Relaxed point defects in GeSi4C5 (P21)

Each is one defect in a periodic cell, named by the atoms that it adds and removes. Nearby atoms may have rearranged, and its site needn't be the most stable one. Unless it was free, the lattice is the bulk crystal's, which may come from another functional.

One interstitial C atom (C41Ge8Si32, charge +2), loosely relaxed in r2SCAN:
81
Lattice="2.6875 -5.1009 7.759 -2.6875 -5.1009 -7.759 10.7492 0 0.001" pbc="T T T"
C 3.671 -5.762 -6.222
C -1.707 -5.748 -6.207
Ge 1.77 -5.39 -6.177
Ge 7.177 -5.086 -6.222
Si 4.494 -5.099 -4.666
C 4.495 -3.184 -4.68
C 6.245 -5.748 -4.608
Si -0.918 -5.124 -4.63
C -0.96 -3.209 -4.612
C 0.834 -5.821 -4.54
Si 3.585 -7.645 -3.197
C 7.175 -3.208 -3.166
Si 8.957 -7.655 -3.129
C 8.94 -5.754 -3.111
C 3.578 -5.736 -3.142
Si 1.797 -5.114 -3.089
Si 7.168 -5.097 -3.115
C 1.823 -3.218 -3.122
Si 3.58 -2.535 -3.143
Si 8.907 -2.547 -3.087
C 4.424 -8.311 -1.659
C 9.806 -8.313 -1.587
Ge 0.891 -7.641 -1.58
Ge 6.293 -7.63 -1.594
C 6.261 -5.645 -1.556
Si 4.474 -5.07 -1.616
Si 9.833 -5.093 -1.585
C 4.403 -3.193 -1.59
C 9.776 -3.204 -1.561
Ge 6.26 -2.525 -1.566
C 0.886 -5.654 -1.546
Ge 0.881 -2.531 -1.507
Si 3.496 -7.54 -0.287
C 8.943 -5.753 -0.08
C 3.542 -5.706 -0.111
C 3.553 -0.669 -0.091
C 8.94 -0.656 -0.076
Si 1.806 -10.194 0.002
C 7.279 -8.313 -0.008
Si 9.02 -7.635 -0.047
Si 1.775 -5.076 0.003
Si 7.2 -5.065 -0.036
C 7.201 -3.193 0.033
Si 3.565 -2.573 -0.039
Si 8.956 -2.537 -0.014
C 1.85 -8.299 0.059
C 1.816 -3.204 0.074
C 4.823 -7.874 1.014
C 9.882 -8.193 1.527
Si 6.595 -7.534 1.495
C 6.394 -5.7 1.542
Ge 4.488 -5.111 1.541
Ge 9.863 -5.08 1.54
C 4.49 -3.108 1.531
C 9.87 -3.091 1.529
Si 6.317 -2.572 1.544
Si 0.927 -7.634 1.568
C 0.978 -5.754 1.551
Si 0.918 -2.54 1.572
C 4.206 -8.501 1.935
Si 8.986 -7.637 3.097
Si 1.776 -5.1 3.113
Si 7.201 -5.079 3.122
C 1.79 -3.209 3.104
C 7.195 -3.189 3.076
Si 3.559 -2.601 3.112
Si 8.97 -2.535 3.079
C 3.545 -5.769 3.174
C 8.943 -5.753 3.158
Si 3.414 -7.616 3.348
C 6.267 -5.743 4.626
C 11.635 -5.749 4.645
Si 9.866 -5.086 4.644
C 4.525 -3.219 4.577
C 9.893 -3.201 4.565
Si 4.497 -5.098 4.661
C 3.582 -5.646 6.213
C 8.953 -5.636 6.2
Si 7.156 -5.102 6.16
Si 12.525 -5.099 6.177
Si 9.882 -5.098 7.736

One interstitial C atom (C41Ge8Si32, charge +4), loosely relaxed in r2SCAN:
81
Lattice="2.6875 -5.1009 7.759 -2.6875 -5.1009 -7.759 10.7492 0 0.001" pbc="T T T"
C -1.724 -5.766 -6.202
C 3.675 -5.723 -6.221
Ge 1.796 -5.096 -6.203
Ge 7.167 -5.094 -6.229
C -0.889 -3.205 -4.654
C 6.234 -5.772 -4.595
C 0.848 -5.741 -4.583
Si -0.924 -5.091 -4.643
Si 4.496 -5.104 -4.64
C 4.498 -3.214 -4.635
C 1.829 -3.228 -3.159
C 7.203 -3.221 -3.181
Si 8.916 -7.647 -3.119
C 8.94 -5.755 -3.116
C 3.585 -5.735 -3.094
Si 1.794 -5.104 -3.091
Si 7.169 -5.102 -3.095
Si 3.585 -2.591 -3.106
Si 8.958 -2.559 -3.124
Si 3.651 -7.572 -2.957
C 9.773 -8.325 -1.584
Si 4.481 -5.095 -1.552
Si 9.817 -5.1 -1.58
C 9.8 -3.215 -1.57
Ge 0.903 -2.556 -1.557
Ge 6.283 -2.541 -1.592
C 4.427 -8.335 -1.51
Ge 6.282 -7.639 -1.533
C 0.89 -5.66 -1.54
C 6.263 -5.66 -1.541
C 4.422 -3.22 -1.526
Ge 0.802 -7.593 -1.408
C 3.555 -5.766 -0.07
C 8.937 -5.767 -0.072
Si 3.54 -2.53 -0.06
C 8.936 -0.665 -0.079
Si 7.2 -10.182 -0.028
Si 3.584 -7.665 0.021
Si 8.949 -7.644 0.005
Si 1.805 -5.106 0.028
Si 7.189 -5.12 -0.005
C 7.228 -3.231 0.002
Si 8.973 -2.544 -0.043
C 3.566 -0.68 -0.045
Si 1.794 -0.017 0.014
C 1.83 -8.329 0.054
C 7.21 -8.314 0.056
C 1.832 -3.223 0.095
Si 6.416 -2.435 1.389
C 9.866 -8.211 1.537
C 6.36 -5.796 1.545
Ge 9.856 -5.111 1.541
C 9.831 -3.118 1.531
C 4.495 -8.218 1.557
Si 0.908 -7.652 1.586
Si 6.309 -7.691 1.571
C 0.968 -5.768 1.557
Ge 4.491 -5.265 1.56
Si 0.888 -2.544 1.569
C 4.63 -3.143 1.761
C 5.391 -3.291 3.034
Si 3.571 -7.689 3.112
Si 8.964 -7.667 3.095
Si 7.168 -5.247 3.119
Si 1.778 -5.133 3.118
C 1.735 -3.22 3.111
C 6.904 -3.246 3.094
Si 3.385 -2.464 3.127
Si 9.045 -2.509 3.087
C 3.541 -5.791 3.172
C 8.938 -5.764 3.161
C 4.649 -3.28 4.32
C 11.632 -5.757 4.644
C 9.837 -3.224 4.587
C 6.272 -5.785 4.663
Si 4.492 -5.222 4.655
Si 9.857 -5.116 4.653
C 8.956 -5.661 6.209
C 3.582 -5.65 6.214
Si 7.166 -5.127 6.195
Si 12.518 -5.12 6.174

One interstitial C atom (C41Ge8Si32, charge -2), loosely relaxed in r2SCAN:
81
Lattice="2.6875 -5.1009 7.759 -2.6875 -5.1009 -7.759 10.7492 0 0.001" pbc="T T T"
C 3.655 -5.799 -6.27
C -1.675 -5.739 -6.204
Ge 1.823 -5.097 -6.185
Ge 7.204 -5.06 -6.241
C 6.365 -5.724 -4.658
C 0.885 -5.736 -4.554
Si 4.471 -5.545 -4.555
Si -0.878 -5.094 -4.634
C -0.884 -3.182 -4.643
C 4.487 -3.237 -4.639
C 4.484 -7.41 -4.123
C 7.212 -3.209 -3.213
Si 8.944 -7.649 -3.123
C 8.961 -5.739 -3.102
Si 7.175 -5.091 -3.136
C 1.801 -3.147 -3.137
Si 3.599 -2.561 -3.137
Si 8.954 -2.544 -3.125
Si 1.753 -5.016 -3.038
C 3.45 -5.592 -2.892
Si 3.437 -7.484 -2.791
C 9.746 -8.297 -1.551
Ge 6.221 -7.638 -1.593
C 6.24 -5.645 -1.58
Si 9.814 -5.077 -1.555
C 9.786 -3.187 -1.568
Ge 6.283 -2.516 -1.625
Ge 0.842 -7.617 -1.503
C 0.849 -5.621 -1.499
Si 4.447 -5.026 -1.502
C 4.426 -3.15 -1.539
Ge 0.896 -2.507 -1.526
C 4.374 -8.316 -1.408
C 8.915 -5.746 -0.064
C 7.198 -3.213 -0.078
C 8.937 -0.651 -0.08
C 3.563 -0.642 -0.054
Si 1.822 -10.171 0.021
Si 7.18 -10.184 -0.007
Si 8.92 -7.632 -0.008
C 3.563 -5.741 0.001
Si 1.81 -5.074 0.029
Si 7.161 -5.098 -0.029
Si 3.596 -2.517 0.005
Si 8.958 -2.542 -0.013
C 1.816 -8.281 0.097
C 7.179 -8.307 0.051
Si 3.583 -7.632 0.094
C 1.857 -3.19 0.062
Si 6.312 -2.592 1.437
C 9.868 -8.178 1.511
C 6.339 -5.813 1.513
C 9.939 -3.075 1.507
C 4.487 -8.209 1.615
Si 6.304 -7.699 1.595
Si 0.908 -7.622 1.586
C 0.979 -5.735 1.572
Ge 4.505 -5.086 1.591
Ge 9.855 -5.063 1.557
C 4.497 -3.094 1.559
Si 0.956 -2.529 1.561
C 7.354 -3.42 2.645
Si 7.206 -5.168 3.04
Si 8.934 -7.696 3.076
Si 3.58 -7.623 3.137
Si 1.806 -5.081 3.126
C 1.824 -3.174 3.116
Si 3.617 -2.523 3.135
Si 8.954 -2.52 3.087
C 8.957 -5.811 3.157
C 3.561 -5.732 3.203
C 6.278 -5.716 4.636
C 11.645 -5.739 4.644
Si 9.856 -5.097 4.631
C 9.885 -3.22 4.568
Si 4.502 -5.068 4.682
C 4.464 -3.184 4.667
C 3.582 -5.62 6.237
C 8.956 -5.627 6.189
Si 7.146 -5.081 6.194
Si 12.516 -5.085 6.186

One interstitial C atom (C41Ge8Si32, charge -4), loosely relaxed in r2SCAN:
81
Lattice="2.6875 -5.1009 7.759 -2.6875 -5.1009 -7.759 10.7492 0 0.001" pbc="T T T"
C -1.713 -5.765 -6.173
C 3.729 -5.683 -6.194
Ge 1.789 -5.156 -6.179
Ge 7.178 -5.085 -6.198
C 0.86 -5.801 -4.557
C 6.255 -5.759 -4.587
Si -0.86 -5.138 -4.613
Si 4.498 -5.089 -4.62
C -0.915 -3.226 -4.618
C 4.492 -3.21 -4.625
C 1.83 -3.233 -3.156
C 7.186 -3.215 -3.162
Si 8.955 -7.657 -3.107
Si 3.57 -7.629 -3.093
C 8.949 -5.752 -3.097
C 3.596 -5.735 -3.123
Si 1.793 -5.127 -3.104
Si 7.182 -5.109 -3.104
Si 3.568 -2.552 -3.125
Si 8.942 -2.556 -3.097
C 6.281 -5.664 -1.58
Si 9.843 -5.084 -1.571
C 4.382 -3.193 -1.573
C 9.791 -3.195 -1.555
Ge 0.913 -2.511 -1.551
C 4.415 -8.304 -1.55
C 9.775 -8.301 -1.542
Ge 0.897 -7.593 -1.498
Ge 6.265 -7.635 -1.548
C 0.875 -5.611 -1.523
Si 4.473 -5.083 -1.531
Ge 6.251 -2.551 -1.53
C 3.468 -5.831 -0.176
C 8.94 -5.737 -0.097
C 3.511 -0.582 -0.097
C 8.948 -0.644 -0.061
Si 1.774 -10.173 0.024
Si 7.193 -10.178 0.004
C 7.204 -8.317 0.05
Si 3.562 -7.642 0.009
Si 8.939 -7.617 -0.005
Si 1.818 -5.09 0.026
Si 7.133 -5.075 0.003
Si 3.577 -2.454 -0.032
Si 8.973 -2.529 -0.009
C 1.795 -8.305 0.12
C 1.836 -3.194 0.085
C 7.241 -3.181 0.065
Ge 4.833 -4.839 1.031
C 4.572 -2.73 1.418
Ge 9.835 -5.092 1.547
C 9.863 -3.092 1.549
C 4.494 -8.206 1.562
C 9.848 -8.183 1.556
Si 6.321 -7.659 1.579
Si 0.914 -7.642 1.606
C 6.594 -5.882 1.552
C 0.951 -5.753 1.571
Si 0.931 -2.556 1.601
Si 6.33 -2.458 1.551
C 4.119 -4.78 2.738
Si 3.66 -2.925 3.039
Si 3.559 -7.672 3.128
Si 8.932 -7.626 3.111
Si 7.137 -5.112 3.103
C 1.747 -3.236 3.141
C 7.162 -3.185 3.114
Si 8.947 -2.553 3.112
C 8.935 -5.741 3.199
Si 1.71 -5.14 3.17
C 3.334 -5.891 3.387
C 6.271 -5.759 4.649
Si 4.508 -5.044 4.584
C 9.876 -3.216 4.598
C 11.561 -5.759 4.713
Si 9.832 -5.099 4.689
C 4.523 -3.157 4.723
C 3.586 -5.624 6.247
C 8.922 -5.65 6.242
Si 7.122 -5.08 6.18
Si 12.54 -5.094 6.191

One interstitial C atom (C41Ge8Si32, charge +1, atomic moments summing to 0.6 μB), loosely relaxed in r2SCAN:
81
Lattice="2.6875 -5.1009 7.759 -2.6875 -5.1009 -7.759 10.7492 0 0.001" pbc="T T T"
C 3.683 -5.771 -6.228
C -1.707 -5.745 -6.205
Ge 7.179 -5.084 -6.223
Ge 1.786 -5.344 -6.144
Si 4.492 -5.098 -4.674
C 4.492 -3.187 -4.695
C 6.247 -5.748 -4.606
Si -0.917 -5.119 -4.627
C -0.988 -3.208 -4.591
C 0.824 -5.837 -4.529
Si 3.588 -7.648 -3.194
C 3.574 -5.735 -3.15
C 7.162 -3.205 -3.163
Si 3.566 -2.539 -3.157
Si 8.963 -7.655 -3.128
C 8.935 -5.752 -3.108
Si 1.788 -5.109 -3.09
Si 7.164 -5.094 -3.112
C 1.804 -3.213 -3.108
Si 8.896 -2.547 -3.083
C 4.421 -8.302 -1.656
C 9.828 -8.308 -1.593
Ge 0.914 -7.639 -1.575
Ge 6.293 -7.633 -1.593
C 6.254 -5.644 -1.557
Si 4.461 -5.061 -1.621
Si 9.832 -5.091 -1.585
C 4.393 -3.185 -1.597
C 9.771 -3.202 -1.557
Ge 6.248 -2.523 -1.567
C 0.882 -5.65 -1.543
Ge 0.88 -2.524 -1.505
Si 3.536 -7.512 -0.238
Si 9.03 -7.637 -0.057
C 8.944 -5.753 -0.082
C 3.525 -5.672 -0.13
C 3.566 -0.667 -0.074
C 8.945 -0.658 -0.079
Si 1.823 -10.183 0.011
C 7.317 -8.316 -0.035
Si 1.775 -5.063 -0.001
Si 7.196 -5.071 -0.035
C 7.197 -3.196 0.031
Si 3.565 -2.565 -0.032
Si 8.953 -2.538 -0.013
C 1.868 -8.287 0.066
C 1.809 -3.194 0.081
C 4.824 -7.868 1.014
C 9.884 -8.192 1.524
Si 6.563 -7.574 1.455
C 6.393 -5.715 1.534
Ge 4.483 -5.123 1.529
Ge 9.863 -5.083 1.539
C 4.49 -3.114 1.533
C 9.868 -3.092 1.53
Si 6.314 -2.571 1.541
Si 0.932 -7.639 1.574
C 0.978 -5.755 1.55
Si 0.917 -2.537 1.576
C 4.233 -8.552 1.977
Si 8.976 -7.64 3.091
Si 1.779 -5.106 3.112
Si 7.195 -5.087 3.113
C 1.79 -3.213 3.106
C 7.196 -3.193 3.073
Si 3.561 -2.603 3.113
Si 8.969 -2.536 3.079
C 3.541 -5.785 3.167
C 8.942 -5.754 3.158
Si 3.407 -7.652 3.31
C 6.267 -5.745 4.624
C 11.635 -5.746 4.649
Si 9.865 -5.084 4.644
C 4.531 -3.225 4.575
C 9.896 -3.2 4.562
Si 4.495 -5.106 4.653
C 3.589 -5.64 6.218
C 8.951 -5.634 6.198
Si 7.151 -5.095 6.169
Si 12.534 -5.093 6.178
Si 9.887 -5.095 7.732

One interstitial C atom (C41Ge8Si32, charge +3, atomic moments summing to 0.6 μB), relaxed in r2SCAN:
81
Lattice="2.6875 -5.1009 7.759 -2.6875 -5.1009 -7.759 10.7492 0 0.001" pbc="T T T"
C -1.724 -5.768 -6.203
C 3.671 -5.732 -6.216
Ge 1.795 -5.093 -6.206
Ge 7.167 -5.094 -6.224
C -0.887 -3.206 -4.658
C 6.234 -5.764 -4.594
C 0.853 -5.747 -4.585
Si -0.919 -5.095 -4.644
Si 4.495 -5.1 -4.64
C 4.496 -3.211 -4.635
C 1.83 -3.223 -3.162
C 7.202 -3.221 -3.178
Si 8.918 -7.653 -3.122
C 8.941 -5.757 -3.117
C 3.583 -5.734 -3.101
Si 1.794 -5.098 -3.094
Si 7.17 -5.103 -3.097
Si 3.586 -2.582 -3.104
Si 8.959 -2.561 -3.125
Si 3.647 -7.573 -2.972
C 9.784 -8.322 -1.587
Si 9.82 -5.102 -1.58
C 9.798 -3.216 -1.566
Ge 0.906 -2.556 -1.552
Ge 6.279 -2.544 -1.584
C 4.424 -8.335 -1.518
Ge 0.848 -7.601 -1.482
Ge 6.281 -7.643 -1.535
C 0.889 -5.651 -1.546
C 6.263 -5.661 -1.543
Si 4.474 -5.099 -1.55
C 4.417 -3.219 -1.519
C 3.551 -5.78 -0.076
C 8.936 -5.767 -0.073
C 8.935 -0.665 -0.078
Si 7.196 -10.185 -0.023
C 1.827 -8.329 0.043
Si 3.58 -7.664 0.015
Si 8.96 -7.646 -0.003
Si 1.806 -5.111 0.021
Si 7.185 -5.121 -0.001
C 7.22 -3.229 0.019
Si 3.556 -2.529 -0.027
Si 8.968 -2.546 -0.035
C 3.565 -0.674 -0.049
Si 1.794 -0.015 0.008
C 7.212 -8.315 0.058
C 1.835 -3.225 0.099
Si 6.391 -2.451 1.421
C 9.868 -8.211 1.537
C 6.356 -5.79 1.547
Ge 4.484 -5.214 1.547
Ge 9.854 -5.112 1.544
C 9.826 -3.116 1.541
C 4.496 -8.217 1.554
Si 0.911 -7.653 1.572
Si 6.307 -7.679 1.571
C 0.969 -5.768 1.555
Si 0.887 -2.548 1.572
C 4.601 -3.174 1.733
Si 3.574 -7.678 3.108
Si 8.964 -7.665 3.095
Si 7.169 -5.211 3.119
Si 1.785 -5.136 3.117
C 5.397 -3.316 3.06
C 6.966 -3.262 3.111
C 1.746 -3.221 3.111
Si 3.41 -2.474 3.12
Si 8.991 -2.513 3.092
C 3.546 -5.789 3.168
C 8.936 -5.772 3.162
C 4.618 -3.285 4.389
C 11.634 -5.758 4.643
Si 9.856 -5.117 4.65
C 9.837 -3.223 4.582
C 6.271 -5.783 4.662
Si 4.491 -5.194 4.653
C 3.58 -5.659 6.215
C 8.955 -5.662 6.21
Si 7.16 -5.127 6.19
Si 12.523 -5.118 6.173

One interstitial C atom (C41Ge8Si32, charge -1, atomic moments summing to 0.5 μB), loosely relaxed in r2SCAN:
81
Lattice="2.6875 -5.1009 7.759 -2.6875 -5.1009 -7.759 10.7492 0 0.001" pbc="T T T"
C 3.657 -5.79 -6.258
C -1.681 -5.74 -6.204
Ge 1.815 -5.092 -6.185
Ge 7.203 -5.063 -6.238
C 0.882 -5.734 -4.555
C 6.353 -5.735 -4.643
Si 4.475 -5.461 -4.56
Si -0.881 -5.091 -4.635
C 4.487 -3.263 -4.636
C -0.883 -3.181 -4.642
C 4.416 -7.427 -4.162
C 7.213 -3.209 -3.208
Si 8.946 -7.643 -3.122
C 8.96 -5.737 -3.102
Si 7.181 -5.089 -3.125
C 1.799 -3.149 -3.139
Si 3.593 -2.568 -3.13
Si 8.956 -2.541 -3.126
Si 1.746 -5.016 -3.039
C 3.451 -5.595 -2.903
Si 3.418 -7.481 -2.757
C 9.741 -8.301 -1.551
Ge 6.241 -7.635 -1.569
C 6.242 -5.644 -1.573
Si 9.816 -5.079 -1.556
C 9.789 -3.189 -1.571
Ge 6.282 -2.517 -1.623
Ge 0.834 -7.617 -1.502
C 0.85 -5.623 -1.499
Si 4.449 -5.026 -1.501
C 4.427 -3.152 -1.539
Ge 0.897 -2.507 -1.527
C 4.39 -8.308 -1.417
C 8.917 -5.75 -0.064
C 7.204 -3.217 -0.071
C 8.937 -0.654 -0.075
C 3.565 -0.641 -0.053
Si 1.82 -10.172 0.019
Si 7.183 -10.186 -0.005
Si 8.925 -7.635 -0.006
C 3.563 -5.741 -0.004
Si 1.809 -5.076 0.029
Si 7.165 -5.104 -0.023
Si 3.597 -2.518 0.005
Si 8.961 -2.542 -0.028
C 1.817 -8.283 0.092
C 7.183 -8.31 0.055
Si 3.582 -7.631 0.093
C 1.858 -3.193 0.061
Si 6.316 -2.572 1.414
C 9.868 -8.184 1.515
C 6.34 -5.812 1.523
C 9.945 -3.091 1.489
C 4.486 -8.207 1.612
Si 6.3 -7.702 1.595
Si 0.912 -7.628 1.586
C 0.98 -5.741 1.572
Ge 4.502 -5.087 1.589
Ge 9.861 -5.082 1.55
C 4.511 -3.093 1.56
Si 0.967 -2.529 1.557
C 7.353 -3.403 2.686
Si 9.019 -2.516 3.033
Si 8.937 -7.698 3.079
Si 3.579 -7.62 3.136
Si 7.196 -5.186 3.056
Si 1.804 -5.081 3.126
C 1.823 -3.174 3.116
Si 3.614 -2.52 3.134
C 8.952 -5.806 3.155
C 3.56 -5.728 3.2
C 6.276 -5.722 4.64
C 11.64 -5.734 4.644
Si 9.853 -5.095 4.633
C 9.869 -3.207 4.559
Si 4.498 -5.073 4.683
C 4.464 -3.186 4.664
C 3.58 -5.622 6.237
C 8.957 -5.627 6.193
Si 7.149 -5.082 6.196
Si 12.516 -5.088 6.187

One interstitial C atom (C41Ge8Si32, charge -3, atomic moments summing to 0.4 μB), loosely relaxed in r2SCAN:
81
Lattice="2.6875 -5.1009 7.759 -2.6875 -5.1009 -7.759 10.7492 0 0.001" pbc="T T T"
C -1.711 -5.764 -6.17
C 3.706 -5.696 -6.203
Ge 1.789 -5.12 -6.177
Ge 7.182 -5.086 -6.199
C 0.872 -5.821 -4.576
C 6.253 -5.754 -4.589
Si -0.86 -5.149 -4.615
Si 4.497 -5.086 -4.64
C -0.916 -3.24 -4.616
C 4.492 -3.192 -4.647
C 1.834 -3.244 -3.157
C 7.186 -3.209 -3.168
Si 8.952 -7.654 -3.104
Si 3.57 -7.634 -3.099
C 8.954 -5.751 -3.091
C 3.6 -5.737 -3.136
Si 1.797 -5.135 -3.112
Si 7.184 -5.099 -3.107
Si 8.943 -2.553 -3.099
Si 3.568 -2.548 -3.136
C 6.278 -5.644 -1.569
Si 4.465 -5.081 -1.586
Si 9.859 -5.081 -1.573
C 4.391 -3.191 -1.59
C 9.798 -3.193 -1.557
Ge 0.918 -2.51 -1.552
C 4.412 -8.297 -1.549
C 9.777 -8.302 -1.543
Ge 0.897 -7.596 -1.498
Ge 6.265 -7.629 -1.548
C 0.895 -5.615 -1.52
Ge 6.257 -2.541 -1.544
C 3.526 -5.786 -0.158
C 8.964 -5.745 -0.092
C 3.527 -0.594 -0.081
C 8.941 -0.641 -0.058
Si 1.783 -10.172 0.038
Si 7.186 -10.176 0
Si 3.57 -7.632 0.006
Si 8.951 -7.628 -0.006
Si 1.827 -5.077 0.03
Si 7.206 -5.078 -0.024
C 7.246 -3.186 0.048
Si 3.584 -2.467 -0.047
Si 8.978 -2.526 -0.014
C 1.81 -8.294 0.119
C 7.204 -8.304 0.054
C 1.842 -3.188 0.086
Ge 4.768 -4.891 1.13
C 4.599 -2.868 1.377
C 6.512 -5.809 1.505
C 9.865 -3.09 1.546
Si 6.341 -2.472 1.537
C 4.491 -8.179 1.564
C 9.857 -8.186 1.553
Si 0.922 -7.644 1.609
Si 6.31 -7.64 1.567
C 0.967 -5.753 1.574
Ge 9.852 -5.087 1.551
Si 0.934 -2.553 1.602
C 4.057 -4.808 2.799
Si 3.652 -2.943 3.046
Si 3.545 -7.678 3.147
Si 8.942 -7.627 3.105
Si 7.13 -5.096 3.098
C 1.737 -3.233 3.146
C 7.162 -3.18 3.108
Si 8.95 -2.547 3.108
C 8.92 -5.739 3.182
Si 1.699 -5.138 3.187
C 3.296 -5.918 3.454
C 6.264 -5.755 4.646
Si 4.496 -5.05 4.619
C 9.87 -3.207 4.6
C 11.54 -5.756 4.719
Si 9.816 -5.093 4.686
C 4.525 -3.156 4.728
C 8.915 -5.643 6.24
Si 7.121 -5.079 6.183
Si 12.535 -5.095 6.194
C 3.588 -5.621 6.267

One interstitial Si atom (C40Ge8Si33, charge +4), loosely relaxed in r2SCAN:
81
Lattice="2.6875 -5.1009 7.759 -2.6875 -5.1009 -7.759 10.7492 0 0.001" pbc="T T T"
C -1.663 -5.757 -6.203
C 3.736 -5.78 -6.198
Ge 1.747 -5.085 -6.208
Ge 7.361 -4.942 -6.21
C 6.204 -5.783 -4.651
C -0.883 -3.198 -4.66
C 0.891 -5.768 -4.587
Si -0.86 -5.097 -4.635
C 4.485 -3.162 -4.638
Si 4.413 -5.002 -4.526
C 1.826 -3.211 -3.17
C 7.191 -3.219 -3.179
Si 8.959 -2.563 -3.151
Si 8.973 -7.666 -3.106
Si 3.555 -7.645 -3.097
C 8.946 -5.765 -3.132
C 3.561 -5.745 -3.086
Si 1.784 -5.093 -3.083
Si 7.194 -5.098 -3.087
Si 3.564 -2.533 -3.102
C 4.401 -8.303 -1.563
C 6.253 -5.636 -1.563
Si 9.844 -5.135 -1.595
C 4.394 -3.203 -1.552
C 9.811 -3.245 -1.627
Ge 0.916 -2.544 -1.563
Ge 6.242 -2.542 -1.567
C 9.779 -8.326 -1.54
Ge 0.902 -7.649 -1.544
Ge 6.242 -7.619 -1.537
C 0.883 -5.665 -1.541
Si 4.443 -5.087 -1.55
Si 7.104 -10.094 -0.103
C 3.546 -5.764 -0.063
C 8.925 -5.749 -0.079
Si 8.995 -2.711 -0.128
C 3.579 -0.664 -0.069
Si 1.831 -10.184 -0.007
Si 3.57 -7.645 -0.011
Si 8.951 -7.63 -0.02
Si 1.795 -5.091 0.003
Si 7.171 -5.126 0.005
Si 3.551 -2.549 -0.013
C 8.892 -0.685 -0.004
C 1.823 -8.306 0.068
C 7.189 -8.274 0.067
C 1.799 -3.205 0.065
C 7.192 -3.2 0.07
C 4.5 -8.212 1.543
C 9.874 -8.139 1.544
Ge 9.847 -5.132 1.546
C 4.425 -3.128 1.548
C 9.824 -3.069 1.542
Si 8.141 -1.359 1.548
Si 0.952 -7.611 1.567
Si 6.28 -7.636 1.578
C 6.334 -5.752 1.553
C 0.97 -5.728 1.564
Ge 4.451 -5.129 1.557
Si 6.178 -2.69 1.579
Si 0.933 -2.538 1.575
Si 3.581 -7.65 3.11
Si 8.951 -7.632 3.111
Si 1.798 -5.102 3.126
Si 7.157 -5.139 3.117
C 1.782 -3.2 3.119
C 7.168 -3.196 3.112
Si 3.558 -2.554 3.119
C 3.545 -5.767 3.178
C 8.925 -5.747 3.171
Si 8.991 -2.716 3.215
C 6.249 -5.736 4.646
C 4.5 -3.211 4.589
C 11.636 -5.765 4.667
Si 4.472 -5.095 4.654
Si 9.869 -5.128 4.661
C 9.912 -3.237 4.657
C 3.574 -5.66 6.23
C 8.928 -5.659 6.19
Si 7.129 -5.087 6.17
Si 12.546 -5.103 6.166

One interstitial Si atom (C40Ge8Si33, charge +3, atomic moments summing to 0.5 μB), loosely relaxed in r2SCAN:
81
Lattice="2.6875 -5.1009 7.759 -2.6875 -5.1009 -7.759 10.7492 0 0.001" pbc="T T T"
C -1.653 -5.774 -6.2
C 3.687 -5.75 -6.2
Ge 1.745 -5.074 -6.205
Ge 7.38 -4.941 -6.211
C -0.885 -3.203 -4.652
C 0.89 -5.77 -4.583
C 6.215 -5.759 -4.632
Si -0.859 -5.103 -4.628
C 4.479 -3.157 -4.635
Si 4.397 -4.991 -4.509
C 1.819 -3.213 -3.164
C 7.193 -3.215 -3.18
Si 3.56 -7.665 -3.098
Si 8.962 -7.666 -3.118
C 3.554 -5.754 -3.079
C 8.945 -5.763 -3.128
Si 1.779 -5.096 -3.08
Si 7.191 -5.09 -3.088
Si 8.958 -2.563 -3.134
Si 3.558 -2.535 -3.093
C 4.399 -8.311 -1.555
C 9.775 -8.317 -1.551
Ge 6.242 -7.627 -1.566
C 6.251 -5.651 -1.57
Si 9.837 -5.123 -1.587
C 4.396 -3.21 -1.556
C 9.795 -3.233 -1.598
Ge 6.247 -2.556 -1.566
Ge 0.902 -2.549 -1.551
Ge 0.897 -7.649 -1.543
C 0.879 -5.664 -1.536
Si 4.446 -5.095 -1.548
Si 7.087 -10.081 -0.123
C 3.55 -5.766 -0.06
C 8.924 -5.755 -0.077
Si 8.976 -2.696 -0.066
C 3.578 -0.667 -0.068
Si 1.832 -10.194 -0.007
Si 3.572 -7.646 -0.008
Si 8.949 -7.629 -0.025
Si 1.801 -5.095 0.006
Si 7.164 -5.127 -0.006
C 7.174 -3.233 0.041
Si 3.568 -2.554 -0.009
C 8.899 -0.663 -0.026
C 1.823 -8.314 0.068
C 7.182 -8.267 0.059
C 1.819 -3.211 0.06
C 4.49 -8.203 1.548
C 9.876 -8.14 1.54
Ge 9.869 -5.133 1.543
C 4.452 -3.121 1.549
C 9.888 -3.126 1.539
Si 0.957 -7.618 1.571
Si 6.274 -7.633 1.576
C 6.335 -5.756 1.553
C 0.984 -5.748 1.565
Ge 4.458 -5.117 1.559
Si 6.231 -2.677 1.577
Si 0.943 -2.568 1.574
Si 8.114 -1.223 1.55
Si 3.578 -7.651 3.113
Si 8.954 -7.632 3.111
Si 1.803 -5.105 3.125
Si 7.153 -5.137 3.125
C 1.8 -3.203 3.122
C 7.155 -3.228 3.138
Si 8.974 -2.697 3.146
Si 3.572 -2.56 3.115
C 3.549 -5.769 3.179
C 8.925 -5.754 3.163
Si 9.866 -5.119 4.646
C 4.499 -3.214 4.597
C 9.898 -3.232 4.622
C 11.635 -5.762 4.663
C 6.244 -5.748 4.652
Si 4.47 -5.099 4.658
C 3.569 -5.661 6.231
C 8.925 -5.665 6.177
Si 7.126 -5.095 6.171
Si 12.538 -5.093 6.165
